Relaxed structures from a DFT study of these cases:
- Ge on Si's site in TiSi2 (Fddd)
- Ge on Ti's site in TiSi2 (Fddd)

They can include metastable forms and reference structures, such as a clean host or a free molecule. Learned potentials proposed many of the starting structures, and made any amorphous part.

A periodic cell (GeSi128Ti63), relaxed in r2SCAN:
192
Lattice="9.5576 8.2293 8.5228 -9.5576 -8.2293 8.5228 9.5576 -8.2293 -8.5228" pbc="T T T"
Si 8.363 -8.95 -6.393
Ti 8.37 -6.183 -6.392
Si 7.171 -9.569 -4.263
Ti 4.78 -8.229 -4.261
Si 7.17 -6.899 -4.261
Si 4.78 -5.449 -4.259
Si 9.548 -5.435 -4.257
Ti 11.93 -4.116 -4.259
Ti 3.585 -10.276 -2.156
Si 3.583 -13.054 -2.142
Si 5.984 -8.941 -2.14
Si 3.582 -7.509 -2.135
Si 8.37 -7.503 -2.13
Ti 5.978 -6.171 -2.129
Ti 10.754 -6.158 -2.134
Si 3.584 -4.831 -2.134
Si 8.364 -4.824 -2.119
Si 13.14 -4.835 -2.126
Si 5.975 -3.384 -2.127
Si 10.758 -3.375 -2.096
Ti 13.142 -2.068 -2.106
Ti 8.362 -2.047 -2.106
Si 2.402 -11.063 -0.082
Si 2.399 -13.664 -0.005
Ti 0.017 -12.346 -0.002
Ti 4.766 -12.329 0.002
Si 4.79 -9.579 -0.03
Ti 2.373 -8.228 -0.002
Ti 7.17 -8.221 -0.005
Si 4.777 -6.884 -0.001
Si 9.561 -6.893 -0.001
Si 11.946 -5.454 0.003
Si 2.386 -5.441 -0.009
Si 7.166 -5.445 0.003
Ti 4.775 -4.116 -0.001
Ti 9.554 -4.119 0.016
Si 2.391 -2.773 -0.002
Si 7.162 -2.783 0.007
Si 11.952 -2.777 0.019
Si 4.776 -1.339 0.002
Si 9.553 -1.338 0.019
Si 14.343 -1.331 0.007
Ti 2.391 -0.011 -0.005
Ti 7.167 0 0
Ti 11.951 0.004 0.016
Si 1.195 -13.252 2.131
Si -1.324 -11.729 2.083
Ge 1.195 -10.287 2.131
Ti 5.955 -10.287 2.131
Si 8.361 -8.945 2.126
Si 3.713 -8.845 2.083
Si 5.983 -7.493 2.132
Si 1.195 -7.322 2.131
Ti -1.187 -6.161 2.131
Ti 3.577 -6.161 2.13
Ti 8.362 -6.171 2.13
Si 1.195 -4.813 2.131
Si 5.972 -4.836 2.132
Si 10.752 -4.836 2.131
Si -1.195 -3.394 2.131
Si 3.584 -3.394 2.13
Si 8.356 -3.393 2.132
Si 13.149 -3.393 2.129
Ti 1.195 -2.057 2.131
Ti 5.971 -2.057 2.131
Ti 10.752 -2.057 2.131
Ti 15.533 -2.057 2.131
Si 3.584 -0.721 2.131
Si 8.356 -0.722 2.129
Si 13.149 -0.722 2.132
Si 1.195 0.698 2.131
Si 5.972 0.722 2.129
Si 10.752 0.721 2.131
Si 15.532 0.722 2.132
Ti 3.577 2.046 2.131
Ti 8.362 2.057 2.131
Ti 13.143 2.057 2.13
Si 3.713 -11.729 2.178
Si -1.324 -8.845 2.178
Ti 11.951 -4.119 4.246
Si 9.553 -2.777 4.243
Si 11.952 -1.338 4.243
Ti 9.554 0.004 4.246
Ti -2.376 -12.329 4.26
Si -0.013 -11.063 4.343
Si 4.79 -10.994 4.291
Si -2.4 -9.579 4.291
Si 7.176 -9.566 4.256
Si 2.402 -9.51 4.343
Ti -4.781 -8.221 4.267
Ti 0.017 -8.228 4.264
Ti 4.766 -8.244 4.26
Ti 9.553 -8.231 4.258
Si -2.388 -6.884 4.262
Si 2.399 -6.909 4.266
Si 7.167 -6.895 4.264
Si 9.558 -5.454 4.259
Si -4.777 -5.445 4.259
Si 0.003 -5.441 4.271
Si 4.777 -5.445 4.262
Ti -2.386 -4.116 4.262
Ti 2.391 -4.103 4.267
Ti 7.167 -4.115 4.261
Si -0.001 -2.773 4.263
Si 4.776 -2.775 4.259
Si 14.343 -2.783 4.254
Si 2.391 -1.341 4.263
Si 7.162 -1.331 4.254
Ti -0.002 -0.011 4.267
Ti 4.775 0.001 4.262
Si 2.386 1.326 4.271
Si 7.166 1.331 4.259
Si 11.946 1.339 4.259
Si 4.777 2.77 4.262
Si 9.561 2.779 4.262
Ti 7.17 4.106 4.267
Ti -5.974 -10.282 6.391
Si 1.189 -8.968 6.427
Si 5.972 -8.96 6.396
Si -3.595 -8.941 6.401
Si -5.981 -7.503 6.392
Si -1.193 -7.509 6.396
Si 3.583 -7.52 6.404
Si 8.363 -7.513 6.389
Ti -3.588 -6.171 6.39
Ti 1.193 -6.186 6.388
Ti 5.969 -6.173 6.394
Ti 10.751 -6.158 6.396
Si -1.194 -4.831 6.395
Si 3.577 -4.841 6.392
Si 8.365 -4.835 6.388
Si -3.585 -3.384 6.389
Si 1.194 -3.397 6.396
Si 5.963 -3.403 6.383
Si 10.746 -3.375 6.358
Ti -1.194 -2.053 6.393
Ti 3.584 -2.062 6.393
Ti 8.362 -2.068 6.367
Si 1.196 -0.718 6.396
Si 5.975 -0.731 6.389
Si 10.758 -0.739 6.358
Si 3.584 0.716 6.395
Si 8.364 0.71 6.38
Ti 10.754 2.043 6.396
Ti 5.978 2.056 6.39
Si 8.37 3.388 6.392
Si 5.984 4.827 6.401
Si 10.753 4.833 6.389
Ti 8.363 6.167 6.391
Si 9.545 -1.281 8.441
Ti 7.172 -8.228 8.522
Si -4.78 -6.899 8.522
Si 0.001 -6.89 8.526
Si 4.781 -6.899 8.525
Si 9.561 -6.903 8.514
Si 2.386 -5.451 8.522
Si 7.17 -5.46 8.522
Si -2.391 -5.449 8.521
Ti -0.004 -4.113 8.526
Ti 4.777 -4.123 8.518
Si -2.382 -2.778 8.528
Si 2.39 -2.78 8.525
Si 7.157 -2.765 8.493
Si -0.001 -1.335 8.525
Si 4.771 -1.337 8.528
Ti 2.394 -0.002 8.526
Ti 7.181 -0.015 8.525
Si 4.78 1.334 8.521
Si 9.548 1.32 8.518
Si 7.17 2.784 8.522
Ti 4.78 4.114 8.523
Ti 9.556 4.126 8.518
Si 7.171 5.454 8.525
Si 9.556 6.888 8.521
Si 3.586 -3.399 10.649
Si -3.575 -4.851 10.653
Si 5.964 -4.851 10.654
Si 1.195 -4.834 10.654
Si -1.197 -3.399 10.658
Ti 1.195 -2.057 10.654
Ti 5.992 -2.057 10.654
Si 3.586 -0.716 10.658
Si 1.195 0.72 10.654
Si 5.964 0.736 10.653
Ti 3.585 2.058 10.654
Si 5.975 3.393 10.652
Ti 2.394 -4.113 12.781
Si -0.001 -2.78 12.782
Si 4.771 -2.778 12.779
Si 2.39 -1.335 12.782
Si 2.386 1.336 12.785
Si 1.194 -0.718 14.912

A periodic cell (GeSi127Ti64), relaxed in r2SCAN:
192
Lattice="9.5576 8.2293 8.5228 -9.5576 -8.2293 8.5228 9.5576 -8.2293 -8.5228" pbc="T T T"
Si 8.338 -8.971 -6.385
Si 4.777 -11.009 -4.26
Si 7.159 -9.569 -4.255
Ti 4.777 -8.23 -4.26
Si 7.167 -6.893 -4.262
Si 4.777 -5.451 -4.261
Si 9.557 -5.448 -4.262
Ti 7.168 -4.115 -4.263
Ti 11.95 -4.113 -4.261
Ti 9.549 -8.234 -4.247
Si 3.585 -13.064 -2.129
Ti 3.583 -10.286 -2.13
Si 5.97 -8.949 -2.128
Si 3.583 -7.509 -2.13
Si 8.359 -7.507 -2.126
Ti 5.972 -6.171 -2.131
Ti 10.751 -6.172 -2.128
Si 3.584 -4.835 -2.131
Si 8.362 -4.834 -2.132
Si 13.143 -4.835 -2.129
Si 5.975 -3.394 -2.132
Si 10.752 -3.394 -2.131
Ti 3.585 -2.057 -2.131
Ti 8.364 -2.057 -2.132
Ti 13.142 -2.058 -2.13
Si 2.39 -13.677 0
Si 2.389 -11.006 0.001
Si 4.778 -9.567 0.001
Ti 2.389 -8.23 0
Ti 7.168 -8.23 0.002
Si 0 -6.892 0
Si 4.779 -6.893 0
Si 9.557 -6.894 0.002
Si 2.39 -5.453 0
Si 7.169 -5.452 0
Si 11.948 -5.452 0
Ti 0.001 -4.115 0.001
Ti 4.78 -4.117 -0.002
Ti 9.558 -4.116 -0.001
Si 2.391 -2.78 -0.002
Si 7.17 -2.779 -0.002
Si 11.947 -2.778 0
Si -0.002 -1.336 0.001
Si 4.788 -1.34 -0.007
Si 9.558 -1.337 0
Si 14.336 -1.336 0.001
Ti 7.17 0 -0.001
Ti 11.947 0 0
Ti -1.206 -14.394 2.127
Si 1.195 -13.025 2.131
Si -1.197 -11.618 2.13
Si 3.587 -11.618 2.132
Ti 1.195 -10.278 2.131
Ti 5.974 -10.286 2.131
Si -1.196 -8.949 2.13
Si 3.585 -8.949 2.131
Si 8.363 -8.95 2.131
Si 1.195 -7.509 2.131
Si 5.973 -7.509 2.13
Ti -1.195 -6.173 2.131
Ti 3.584 -6.173 2.131
Ti 8.363 -6.172 2.131
Si 1.195 -4.84 2.131
Si 5.974 -4.837 2.13
Si 10.752 -4.835 2.131
Si -1.197 -3.4 2.132
Si 3.586 -3.4 2.13
Si 8.364 -3.394 2.13
Si 13.141 -3.394 2.132
Ti 1.195 -2.075 2.131
Ti 5.977 -2.06 2.129
Ti 10.752 -2.058 2.131
Ti 15.528 -2.06 2.132
Si 3.609 -0.742 2.124
Si 8.364 -0.721 2.13
Si 13.14 -0.721 2.131
Ge 1.195 0.709 2.131
Si 5.978 0.722 2.131
Si 10.752 0.721 2.131
Si 15.527 0.722 2.13
Ti 8.364 2.058 2.131
Ti 13.14 2.058 2.13
Si -4.779 -11.008 4.261
Si 0.001 -11.006 4.26
Si 4.781 -11.005 4.263
Si -2.389 -9.567 4.26
Si 2.391 -9.565 4.262
Si 7.168 -9.565 4.261
Ti -4.778 -8.23 4.26
Ti 0 -8.23 4.261
Ti 4.779 -8.228 4.262
Si -2.389 -6.893 4.262
Si 2.389 -6.892 4.261
Si 7.166 -6.89 4.258
Si -4.779 -5.452 4.262
Si -0.001 -5.453 4.261
Si 4.778 -5.451 4.26
Si 9.557 -5.452 4.261
Ti -2.391 -4.117 4.263
Ti 2.388 -4.115 4.26
Ti 7.168 -4.114 4.26
Ti 11.946 -4.116 4.262
Si -0.002 -2.78 4.263
Si 4.779 -2.778 4.261
Si 9.558 -2.778 4.261
Si 2.391 -1.336 4.26
Si 7.169 -1.336 4.261
Si 11.946 -1.337 4.262
Ti 4.781 0.001 4.263
Ti 9.558 0 4.261
Si 7.17 1.337 4.262
Si 11.947 1.337 4.261
Si 2.422 1.351 4.296
Si 4.787 2.783 4.264
Si 9.558 2.778 4.262
Ti 7.17 4.116 4.263
Ti 11.947 4.115 4.261
Si 5.972 -8.951 6.392
Si -3.581 -8.949 6.389
Si 1.195 -8.95 6.392
Si -5.97 -7.507 6.387
Si -1.194 -7.509 6.392
Si 3.583 -7.509 6.392
Si 8.355 -7.515 6.382
Ti -3.583 -6.171 6.392
Ti 1.195 -6.172 6.392
Ti 5.971 -6.172 6.39
Ti 10.754 -6.172 6.389
Si -1.194 -4.835 6.393
Si 3.583 -4.835 6.391
Si 8.361 -4.835 6.391
Si -3.585 -3.394 6.393
Si 1.195 -3.395 6.392
Si 5.972 -3.394 6.39
Si 10.752 -3.394 6.392
Ti -1.195 -2.057 6.393
Ti 3.584 -2.058 6.392
Ti 8.363 -2.058 6.391
Si 1.197 -0.72 6.395
Si 5.975 -0.721 6.392
Si 10.752 -0.72 6.392
Si 3.592 0.714 6.403
Si 8.364 0.72 6.392
Ti 5.975 2.057 6.394
Ti 10.752 2.057 6.392
Si 8.364 3.394 6.393
Si 5.975 4.836 6.394
Si 10.752 4.834 6.392
Ti 8.363 6.172 6.392
Ti -7.16 -8.234 8.508
Ti 7.166 -8.229 8.521
Si -4.778 -6.893 8.523
Si 0 -6.893 8.523
Si 4.777 -6.892 8.522
Si 9.525 -6.878 8.489
Si -2.388 -5.451 8.523
Si 2.389 -5.451 8.522
Si 7.16 -5.446 8.521
Ti -4.778 -4.115 8.524
Ti 0 -4.115 8.523
Ti 4.777 -4.113 8.521
Ti 9.555 -4.113 8.522
Si -2.389 -2.778 8.523
Si 2.389 -2.778 8.523
Si 7.166 -2.776 8.522
Si 0 -1.337 8.523
Si 4.779 -1.336 8.523
Si 9.556 -1.336 8.522
Ti 2.389 0 8.525
Ti 7.168 0.001 8.523
Si 4.781 1.339 8.526
Si 7.169 2.778 8.524
Ti 4.779 4.115 8.524
Si 7.168 5.451 8.523
Ti -5.963 -6.165 10.657
Si -3.58 -4.834 10.654
Si 1.195 -4.835 10.654
Si 5.969 -4.834 10.653
Si -1.194 -3.394 10.654
Si 3.583 -3.394 10.653
Ti 1.195 -2.057 10.654
Ti 5.973 -2.057 10.653
Si 3.584 -0.721 10.654
Si 1.195 0.721 10.654
Si 5.974 0.72 10.654
Ti 3.584 2.057 10.654
Si 5.973 3.393 10.654
Si 0.001 -2.778 12.784
Si 2.39 -1.337 12.784
Ti 0 0 12.782
Si 2.39 1.336 12.782
Si 1.193 -0.72 14.912
